Relaxed point defects in Cu3Sn (Pmmn)

Each is one defect in a periodic cell, named by the atoms that it adds and removes. Nearby atoms may have rearranged, and its site needn't be the most stable one. Unless it was free, the lattice is the bulk crystal's, which may come from another functional.

One interstitial Be atom (BeCu48Sn16), relaxed in r2SCAN with the lattice free:
65
Lattice="-8.5177 -5.5336 0 -8.5177 5.5336 0 0 5.5336 -9.6777" pbc="T T T"
Sn -7.451 4.148 -8.924
Sn -7.451 9.682 -8.924
Sn -11.709 4.112 -8.831
Sn -3.192 4.185 -8.831
Cu -7.427 1.381 -8.682
Cu -7.474 6.915 -8.682
Cu -3.192 6.915 -8.735
Cu -11.709 6.915 -8.605
Cu -9.558 0.011 -8.02
Cu -5.313 2.737 -8.003
Cu -13.861 2.752 -8.02
Cu -9.558 2.752 -8.02
Cu -5.343 5.544 -8.02
Cu -13.831 5.56 -8.003
Cu -9.588 5.56 -8.003
Cu -9.588 8.27 -8.003
Cu -11.709 2.768 -6.557
Cu -3.192 5.528 -6.557
Cu -7.417 -0.062 -6.524
Cu -7.417 2.825 -6.524
Cu -3.192 2.772 -6.491
Cu -11.709 5.524 -6.491
Cu -7.484 5.472 -6.524
Cu -7.484 8.358 -6.524
Cu -9.577 -1.379 -5.822
Cu -13.842 4.142 -5.822
Cu -9.577 4.142 -5.822
Cu -5.324 4.155 -5.822
Sn -13.95 1.381 -5.683
Sn -9.469 1.381 -5.683
Sn -5.335 1.381 -5.592
Sn -9.566 6.915 -5.592
Cu -11.709 1.381 -4.456
Sn -3.192 4.103 -4.129
Sn -11.709 4.193 -4.129
Sn -7.451 -1.385 -4.044
Sn -7.451 4.148 -4.044
Cu -3.192 1.381 -3.927
Cu -7.479 1.381 -3.834
Cu -7.422 6.915 -3.834
Cu -9.579 -2.784 -3.154
Cu -5.322 0.013 -3.154
Cu -5.322 2.749 -3.154
Cu -9.579 5.547 -3.154
Cu -13.715 0.058 -3.145
Cu -9.704 0.058 -3.145
Cu -13.715 2.705 -3.145
Cu -9.704 2.705 -3.145
Be -11.709 1.381 -2.402
Cu -7.395 -2.77 -1.687
Cu -7.507 -0.001 -1.687
Cu -3.192 0.149 -1.665
Cu -3.192 2.614 -1.665
Cu -7.507 2.764 -1.687
Cu -7.395 5.533 -1.687
Cu -11.709 -0.525 -1.577
Cu -11.709 3.288 -1.577
Cu -13.901 -1.443 -0.948
Cu -9.518 -1.443 -0.948
Cu -5.383 -1.328 -0.948
Cu -9.518 4.206 -0.948
Sn -9.522 -4.152 -0.753
Sn -5.379 1.381 -0.753
Sn -13.754 1.381 -0.746
Sn -9.665 1.381 -0.746
